Relaxed structures: P21/c SrNb2O6(010) on Fm-3m Li2S(110)

1 cell of SrNb2O6(010) on 4 of Li2S(110), with [100] along [1-10]; the film is strained by +4.2% and +2.8% in the plane and −3.1% along its normal. The learned potential PET-MAD placed the film on the substrate, for up to three pairs of terminations. DFT then relaxed up to 6 Å on each side of the interface, with the rest of the substrate held and the rest of the film rigid, and the same atoms of each slab alone.

The interface (72 Li, 28 Nb, 84 O, 36 S and 14 Sr atoms), relaxed in r2SCAN+rVV10:
234
Lattice="8.0042 0 0 0 11.3196 0 0 0 50.4" pbc="T T F"
S 0.004 0 7.249
S 4.006 0 7.249
S 0.004 5.66 7.249
S 4.006 5.66 7.249
Li 2.003 1.264 7.319
Li 6.005 1.264 7.319
Li 2.004 4.395 7.313
Li 6.006 4.395 7.313
Li 2.003 6.924 7.319
Li 6.005 6.924 7.319
Li 2.004 10.054 7.313
Li 6.006 10.054 7.313
Li 0.001 1.399 9.22
Li 4.003 1.399 9.22
S 2.002 2.831 9.178
S 6.004 2.831 9.178
Li 0 4.262 9.221
Li 4.002 4.262 9.221
Li 0.001 7.059 9.22
Li 4.003 7.059 9.22
S 2.002 8.49 9.178
S 6.004 8.49 9.178
Li 0 9.922 9.221
Li 4.002 9.922 9.221
S 0.001 0 11.226
S 4.003 0 11.226
Li 2.001 1.413 11.209
Li 6.003 1.413 11.209
Li 2.003 4.248 11.208
Li 6.005 4.248 11.208
S 0.001 5.66 11.226
S 4.003 5.66 11.226
Li 2.001 7.073 11.209
Li 6.003 7.073 11.209
Li 2.003 9.908 11.208
Li 6.005 9.908 11.208
Li 0 1.415 13.2
Li 4.002 1.415 13.2
S 2.001 2.83 13.2
S 6.003 2.83 13.2
Li 0 4.245 13.2
Li 4.002 4.245 13.2
Li 0 7.075 13.2
Li 4.002 7.075 13.2
S 2.001 8.49 13.2
S 6.003 8.49 13.2
Li 0 9.905 13.2
Li 4.002 9.905 13.2
S 0 0 15.201
S 4.002 0 15.201
Li 2.001 1.415 15.201
Li 6.003 1.415 15.201
Li 2.001 4.245 15.201
Li 6.003 4.245 15.201
S 0 5.66 15.201
S 4.002 5.66 15.201
Li 2.001 7.075 15.201
Li 6.003 7.075 15.201
Li 2.001 9.905 15.201
Li 6.003 9.905 15.201
Li 0 1.415 17.202
Li 4.002 1.415 17.202
S 2.001 2.83 17.202
S 6.003 2.83 17.202
Li 0 4.245 17.202
Li 4.002 4.245 17.202
Li 0 7.075 17.202
Li 4.002 7.075 17.202
S 2.001 8.49 17.202
S 6.003 8.49 17.202
Li 0 9.905 17.202
Li 4.002 9.905 17.202
Li 2.027 6.962 19.068
Li 6.025 7 19.089
Li 2 9.999 19.079
Li 5.994 10.009 19.09
S 3.983 0.072 19.235
S 7.998 0.076 19.222
S 4.02 5.584 19.237
S 7.997 5.585 19.207
Li 1.99 1.485 19.338
Li 6.002 4.162 19.319
Li 5.957 1.474 19.352
Li 1.996 4.184 19.351
S 2.047 8.46 20.886
S 6.037 8.536 20.935
Li 0.119 7.158 20.957
Li 4.135 7.156 21.004
Li 0.015 9.834 20.992
Li 3.929 9.823 20.994
Li 7.899 1.36 21.436
S 5.957 2.773 21.52
S 1.943 2.857 21.516
Li 4.11 4.285 21.502
Li 7.946 4.286 21.476
Li 3.889 1.36 21.605
Li 6.235 6.902 22.525
Li 2.288 6.897 22.559
Li 5.828 9.985 22.807
Li 1.731 9.457 22.988
S 0.263 6.175 23.129
S 3.662 10.582 23.244
S 7.907 10.755 23.205
S 4.298 6.121 23.302
Li 2.053 4.415 23.511
Li 1.418 1.417 23.773
Li 5.805 1.786 24.134
Li 6.179 4.541 24.287
O 3.069 1.716 24.711
O 7.732 1.802 24.78
O 5.566 0.049 25.273
O 2.746 4.49 25.251
O 5.381 3.149 25.525
O 7.747 4.622 25.489
Nb 3.377 11.189 25.663
Nb 7.34 11.203 25.668
Sr 5.423 7.667 25.805
O 1.535 11.055 25.938
Nb 3.547 3.058 25.99
Sr 1.388 6.421 26.013
Nb 7.773 3.011 26.279
O 7.186 9.439 26.495
O 3.782 9.451 26.489
O 1.492 2.762 26.858
O 3.75 1.073 27.072
O 7.284 1.036 27.178
O 3.668 6.774 27.278
O 7.211 6.778 27.318
O 1.466 8.48 27.818
O 3.877 3.846 27.872
O 6.953 3.785 27.979
Nb 7.712 8.634 28.313
Sr 1.492 0.823 28.422
O 1.481 5.44 28.393
Nb 3.579 8.667 28.374
O 5.424 8.655 28.602
Sr 5.449 1.84 28.74
Nb 3.306 5.447 28.684
Nb 7.172 5.474 28.791
O 5.441 5.692 29.317
O 7.824 10.242 29.326
O 3.127 10.284 29.277
O 3.226 7.344 29.738
O 7.684 7.34 29.759
O 3.22 1.675 30.048
O 7.69 1.671 30.043
O 3.117 4.637 30.547
O 7.85 4.614 30.497
O 5.462 11.293 30.539
O 5.433 2.984 31.106
Sr 5.467 7.569 31.103
Nb 3.314 11.113 31.127
Nb 7.21 11.13 31.061
Nb 3.61 2.998 31.404
Sr 1.459 6.54 31.427
O 1.491 11.124 31.425
Nb 7.719 2.976 31.468
O 1.462 2.816 31.996
O 3.807 9.47 31.979
O 7.081 9.491 32.029
O 3.706 1.113 32.483
O 7.238 1.119 32.485
O 3.705 6.773 32.752
O 7.24 6.78 32.752
O 7.076 3.835 33.202
O 1.462 8.478 33.238
O 3.81 3.811 33.254
Sr 1.459 0.883 33.809
O 1.492 5.46 33.811
Nb 7.719 8.635 33.767
Nb 3.608 8.658 33.831
Sr 5.466 1.909 34.132
Nb 3.315 5.453 34.108
O 5.432 8.642 34.129
Nb 7.209 5.47 34.175
O 5.462 5.64 34.699
O 3.114 10.297 34.688
O 7.851 10.273 34.74
O 3.216 7.336 35.187
O 7.692 7.329 35.191
O 3.22 1.675 35.461
O 7.69 1.671 35.456
O 7.85 4.614 35.909
O 3.117 4.637 35.96
O 5.462 11.293 35.952
O 5.433 2.984 36.519
Sr 5.467 7.569 36.515
Nb 3.314 11.113 36.54
Nb 7.21 11.13 36.473
Nb 3.61 2.998 36.816
Sr 1.459 6.54 36.839
O 1.491 11.124 36.838
Nb 7.719 2.976 36.88
O 1.462 2.816 37.408
O 3.807 9.47 37.391
O 7.081 9.491 37.442
O 3.706 1.113 37.896
O 7.238 1.119 37.897
O 3.65 6.774 38.185
O 7.273 6.789 38.186
O 7.071 3.877 38.61
O 3.809 3.839 38.656
O 1.46 8.512 38.688
Sr 1.476 0.754 39.23
Nb 7.689 8.642 39.187
Nb 3.576 8.667 39.238
O 1.494 5.49 39.447
Sr 5.503 1.823 39.532
O 5.424 8.63 39.49
Nb 3.378 5.441 39.566
Nb 7.172 5.476 39.623
O 5.414 5.719 40.041
O 3.215 10.301 40.116
O 7.742 10.253 40.156
O 7.814 1.886 40.635
O 3.249 1.829 40.658
O 3.229 7.41 40.67
O 7.638 7.382 40.668
O 5.503 11.306 41.446
O 3.286 4.777 41.469
O 7.592 4.775 41.46
Sr 1.429 6.285 41.943
Sr 5.438 7.982 41.872
O 5.45 3.041 41.966
Nb 3.323 11.047 42.039
Nb 7.298 11.039 42.023
O 1.451 11.161 41.98
Nb 3.584 2.865 42.097
Nb 7.728 2.872 42.135
O 1.481 3.21 42.681
O 3.713 9.522 42.865
O 7.098 9.517 42.906
O 3.576 1.301 43.211
O 7.342 1.315 43.188

The strained slab of P21/c SrNb2O6(010) alone (28 Nb, 84 O and 14 Sr atoms), relaxed in r2SCAN+rVV10:
126
Lattice="8.0042 0 0 0 11.3196 0 0 0 32" pbc="T T F"
O 3.349 1.496 6.752
O 7.588 1.485 6.773
O 3.203 4.593 7.126
O 7.817 4.597 7.076
O 5.434 10.914 7.282
Nb 7.192 11.25 7.814
Nb 3.593 3.062 7.94
Nb 3.329 11.253 7.855
O 5.464 2.945 7.993
Nb 7.623 3.071 7.957
Sr 5.482 7.792 8.014
O 1.462 11.059 7.966
Sr 1.471 6.156 8.104
O 1.412 2.801 8.53
O 3.644 9.349 8.517
O 7.305 9.35 8.529
O 7.111 0.918 9.312
O 3.642 0.975 9.294
O 3.674 6.714 9.3
O 7.279 6.731 9.302
O 7.178 3.85 9.821
O 3.709 3.806 9.862
O 1.498 8.392 9.917
Nb 7.747 8.636 10.343
Sr 1.408 0.996 10.438
Nb 3.538 8.672 10.403
O 1.488 5.462 10.471
O 5.422 8.623 10.539
Sr 5.434 2.023 10.741
Nb 3.336 5.442 10.733
Nb 7.226 5.463 10.789
O 5.451 5.583 11.28
O 3.103 10.272 11.314
O 7.844 10.233 11.363
O 3.267 7.322 11.779
O 7.645 7.31 11.776
O 3.206 1.675 12.079
O 7.676 1.671 12.074
O 7.836 4.614 12.527
O 3.103 4.636 12.578
O 5.448 11.293 12.57
O 5.419 2.983 13.137
Sr 5.453 7.568 13.133
Nb 7.196 11.129 13.091
Nb 3.3 11.113 13.158
Nb 3.596 2.998 13.434
Nb 7.705 2.975 13.499
Sr 1.445 6.539 13.458
O 1.477 11.124 13.456
O 1.448 2.815 14.026
O 3.792 9.469 14.01
O 7.067 9.491 14.06
O 3.692 1.112 14.514
O 7.224 1.118 14.516
O 3.691 6.773 14.783
O 7.226 6.779 14.783
O 7.062 3.835 15.232
O 3.796 3.811 15.285
O 1.448 8.477 15.269
Sr 1.445 0.882 15.84
O 1.478 5.46 15.842
Nb 7.705 8.635 15.797
Nb 3.594 8.657 15.862
Nb 3.301 5.452 16.139
Sr 5.452 1.908 16.162
Nb 7.195 5.469 16.206
O 5.418 8.641 16.16
O 5.448 5.639 16.729
O 3.1 10.296 16.719
O 7.837 10.272 16.771
O 3.202 7.336 17.217
O 7.678 7.329 17.221
O 3.206 1.675 17.491
O 7.676 1.671 17.486
O 7.836 4.614 17.94
O 3.103 4.636 17.99
O 5.448 11.293 17.982
O 5.419 2.983 18.549
Sr 5.453 7.568 18.546
Nb 7.196 11.129 18.504
Nb 3.3 11.113 18.57
Nb 3.596 2.998 18.847
Nb 7.705 2.975 18.911
Sr 1.445 6.539 18.87
O 1.477 11.124 18.868
O 1.448 2.815 19.439
O 3.792 9.469 19.422
O 7.067 9.491 19.472
O 3.692 1.112 19.926
O 7.224 1.118 19.928
O 3.636 6.773 20.215
O 7.259 6.788 20.217
O 7.057 3.876 20.641
O 3.795 3.838 20.686
O 1.446 8.512 20.718
Nb 7.675 8.642 21.218
Sr 1.462 0.754 21.261
Nb 3.562 8.666 21.269
O 1.48 5.489 21.478
O 5.41 8.629 21.52
Sr 5.489 1.822 21.563
Nb 3.364 5.44 21.597
Nb 7.158 5.475 21.653
O 5.4 5.718 22.071
O 3.201 10.3 22.147
O 7.728 10.253 22.186
O 3.235 1.829 22.689
O 7.8 1.886 22.666
O 3.216 7.409 22.701
O 7.623 7.381 22.698
O 3.272 4.777 23.5
O 7.578 4.774 23.491
O 5.489 11.306 23.476
Sr 5.424 7.982 23.902
O 5.436 3.04 23.996
Sr 1.415 6.284 23.974
O 1.437 11.16 24.011
Nb 3.57 2.864 24.128
Nb 3.309 11.047 24.07
Nb 7.284 11.038 24.053
Nb 7.714 2.871 24.166
O 1.467 3.21 24.712
O 3.699 9.521 24.895
O 7.084 9.516 24.937
O 3.562 1.3 25.242
O 7.328 1.314 25.219
